Computed properties of Cs2WBr4I2 (I4/mmm)

Cs2WBr4I2 was derived from Rb2NbBr4I2 (Fmmm; itself a constructed crystal) by replacing Rb by Cs, then replacing Nb by W.

The geometry is from r2SCAN (VASP, 500 eV cutoff) under symmetry constraints. Single-point runs followed with PBEsol+SOC (VASP). Values from PBEsol (Quantum ESPRESSO) and the machine-learned potential SevenNet-l3i5 follow a separate relaxation.

Computing times, on virtual CPUs of a shared Intel Xeon server
Method | k-points | One run
r2SCAN (VASP) | 5×5×5 | not given
r2SCAN (GPAW) | 5×5×5 | 7.4 min on 8 CPUs
PBEsol (Quantum ESPRESSO) | 5×5×5 | not given
PBEsol+SOC (VASP) | 5×5×5 | not given
r2SCAN-L (VASP) | 5×5×5 | not given
rSCAN (VASP) | 5×5×5 | not given
SevenNet-l3i5 | n/a | under 1 s on 1 CPU
One run is the wall time to compute the 9-atom cell from scratch, at fixed geometry with those k-points, plus any analysis of its bands, orbitals and charges, which differs between methods.

The formation energy's elemental references include the Br2 molecule and the I2 molecule. The density of states is a broadened average over interpolated bands, and can be 20% or more from the value at the Fermi level itself. A review of the runs doubts the density of states, as a missing or small moment may come from starting with too little spin, or none. A review of the runs doubts the density of states from PBEsol+SOC (VASP), as the average over energy may be far from the value at the Fermi level itself, and can even change the other way.

data_Cs2WBr4I2
_symmetry_space_group_name_H-M 'I4/mmm'
_symmetry_Int_Tables_number 139
_cell_length_a 7.906
_cell_length_b 7.906
_cell_length_c 10.879
_cell_angle_alpha 90
_cell_angle_beta 90
_cell_angle_gamma 90
loop_
_atom_site_label
_atom_site_fract_x
_atom_site_fract_y
_atom_site_fract_z
Br1 0.2268 0.2268 0
Cs1 0 0.5 0.25
W1 0 0 0
I1 0 0 0.2531

Method | Formation energy (eV/atom) | Volume per atom (Å³) | Bulk modulus (GPa) | Density of states at E_F (states/eV per atom)
r2SCAN | −1.226 | 37.77 | n/a | 1.32
PBEsol | −1.117 | 35.02 | n/a | 1.17
PBEsol+SOC | n/a | n/a | n/a | 1.03
SevenNet-l3i5 | −1.102 | 40.28 | 8 | n/a

It has no band gap in r2SCAN, and the states at the Fermi level are mainly W d. The hybrid HSE06 in the program VASP has no result, as it failed a test of convergence.

At 0 K, SevenNet-l3i5 finds no imaginary vibration in a supercell of 72 atoms.